Relaxed crystal structures

SrLaFeO4 (I4mm), relaxed in HSE06:
{"group": "I4mm", "cell": {"a": 3.872, "c": 12.585}, "sites": [["Sr", "2a", 0, 0, 0], ["La", "2a", 0, 0, 0.2835], ["Fe", "2a", 0, 0, 0.6358], ["O", "2a", 0, 0, 0.4723], ["O", "2a", 0, 0, 0.8099], ["O", "4b", 0, 0.5, 0.1488]]}

MgFeGaO4 (Imma), relaxed in HSE06:
{"group": "Imma", "cell": {"a": 5.933, "b": 5.923, "c": 8.417}, "sites": [["Mg", "4e", 0, 0.25, 0.6258], ["Fe", "4c", 0.25, 0.25, 0.25], ["Ga", "4a", 0, 0, 0], ["O", "8h", 0, 0.019, 0.237], ["O", "8i", 0.226, 0.25, 0.0091]]}

MgFeGaO4 (Imma), relaxed in HSE06:
{"group": "Imma", "cell": {"a": 5.926, "b": 5.864, "c": 8.302}, "sites": [["Ga", "4e", 0, 0.25, 0.6173], ["Fe", "4c", 0.25, 0.25, 0.25], ["Mg", "4a", 0, 0, 0], ["O", "8h", 0, 0.0114, 0.2493], ["O", "8i", 0.2419, 0.25, 0.0101]]}

Ca2LaFe2GaO8 (Pm), relaxed in HSE06:
{"group": "Pm", "cell": {"a": 5.482, "b": 11.209, "c": 5.554, "beta": 90.03}, "sites": [["Ca", "2c", 0, 0.3148, 0], ["Ca", "2c", 0.5004, 0.3151, 0.4544], ["La", "1a", 0.0608, 0, 0.9845], ["La", "1a", 0.5592, 0, 0.4682], ["Fe", "1b", 0.4791, 0.5, 0.9123], ["Fe", "1b", 0.9791, 0.5, 0.5421], ["Fe", "2c", 0.0319, 0.1766, 0.4884], ["Ga", "2c", 0.5325, 0.1754, 0.969], ["O", "1a", 0.0242, 0, 0.5469], ["O", "1a", 0.5222, 0, 0.9008], ["O", "1b", 0.1372, 0.5, 0.848], ["O", "1b", 0.6366, 0.5, 0.6063], ["O", "2c", 0.0644, 0.3577, 0.4007], ["O", "2c", 0.2552, 0.2004, 0.7593], ["O", "2c", 0.3096, 0.1488, 0.2475], ["O", "2c", 0.5647, 0.3568, 0.054], ["O", "2c", 0.7518, 0.2002, 0.6985], ["O", "2c", 0.8058, 0.1486, 0.2001]]}

Ca2LaFe2GaO8 (Pmc21), relaxed in HSE06:
{"group": "Pmc2_1", "cell": {"a": 11.179, "b": 5.586, "c": 5.484}, "sites": [["Ca", "4c", 0.3169, 0.7775, 0], ["La", "2a", 0, 0.7606, 0.0599], ["Ga", "2b", 0.5, 0.6821, 0.4848], ["Fe", "4c", 0.1765, 0.2629, 0.0314], ["O", "2a", 0, 0.3263, 0.0213], ["O", "2b", 0.5, 0.6188, 0.1447], ["O", "4c", 0.3606, 0.1716, 0.0694], ["O", "4c", 0.2013, 0.5329, 0.2501], ["O", "4c", 0.1488, 0.0245, 0.3072]]}

CaLaFeO4 (I4mm), relaxed in HSE06:
{"group": "I4mm", "cell": {"a": 3.824, "c": 12.406}, "sites": [["Ca", "2a", 0, 0, 0], ["La", "2a", 0, 0, 0.2849], ["Fe", "2a", 0, 0, 0.6302], ["O", "2a", 0, 0, 0.4722], ["O", "2a", 0, 0, 0.8188], ["O", "4b", 0, 0.5, 0.146]]}
